Relaxed structures: F-43m CdS(110) on P-4m2 InGaAs2(100) [zincblende (110)]

1 cell of CdS(110) on 1 of InGaAs2(100), with [1-10] along [010]; the film is strained by +1.1% and −0.4% in the plane and −0.5% along its normal. The learned potential PET-MAD placed the film on the substrate, for up to three pairs of terminations. DFT then relaxed up to 6 Å on each side of the interface, with the rest of the substrate held and the rest of the film rigid, and the same atoms of each slab alone.

The strained slab of F-43m CdS(110) alone (11 Cd and 11 S atoms), relaxed in r2SCAN+rVV10:
22
Lattice="4.1287 0 0 0 5.929 0 0 0 34.56" pbc="T T F"
S 4.125 1.043 6.852
Cd 2.06 2.203 7.503
Cd 4.125 5.576 8.933
S 2.06 4.106 9.102
S 4.122 1.118 11.067
Cd 2.058 2.595 11.156
S 2.057 4.124 13.157
Cd 4.121 5.606 13.157
S 4.121 1.16 15.219
Cd 2.057 2.642 15.219
S 2.057 4.124 17.28
Cd 4.121 5.606 17.28
S 4.121 1.16 19.341
Cd 2.057 2.642 19.341
S 2.057 4.124 21.402
Cd 4.121 5.606 21.402
Cd 2.058 2.595 23.402
S 4.123 1.117 23.493
S 2.06 4.105 25.458
Cd 4.125 5.575 25.627
Cd 2.061 2.202 27.056
S 4.125 1.042 27.708

The interface (12 As, 11 Cd, 6 Ga, 6 In and 11 S atoms), relaxed in r2SCAN+rVV10:
46
Lattice="4.1287 0 0 0 5.929 0 0 0 60.48" pbc="T T F"
As 2.058 4.101 7.449
In 4.123 5.509 8.087
Ga 2.066 2.978 9.649
As 0 1.605 9.696
As 2.065 4.307 11.765
In 0.001 5.923 11.788
As 0 1.602 13.837
Ga 2.064 2.965 13.837
In 0 0 15.901
As 2.064 4.327 15.901
As 0 1.602 17.966
Ga 2.064 2.965 17.966
In 0 0 20.03
As 2.064 4.327 20.03
As 0 1.602 22.094
Ga 2.064 2.965 22.094
In 0 0 24.159
As 2.064 4.327 24.159
As 4.123 1.599 26.224
Ga 2.059 2.964 26.221
In 4.119 0.014 28.302
As 2.055 4.337 28.282
Ga 2.05 2.896 30.283
As 4.114 1.562 30.402
S 2.046 4.182 32.268
Cd 4.11 5.723 32.301
Cd 2.033 2.653 34.336
S 4.098 1.188 34.432
S 2.024 4.137 36.41
Cd 4.088 5.607 36.459
S 4.083 1.19 38.488
Cd 2.018 2.672 38.488
S 2.018 4.154 40.55
Cd 4.083 5.636 40.55
S 4.083 1.19 42.611
Cd 2.018 2.672 42.611
S 2.018 4.154 44.672
Cd 4.083 5.636 44.672
S 4.083 1.19 46.733
Cd 2.018 2.672 46.733
Cd 4.084 5.589 48.733
S 2.02 4.112 48.824
S 4.085 1.17 50.789
Cd 2.022 2.64 50.958
Cd 4.086 5.197 52.388
S 2.022 4.036 53.039
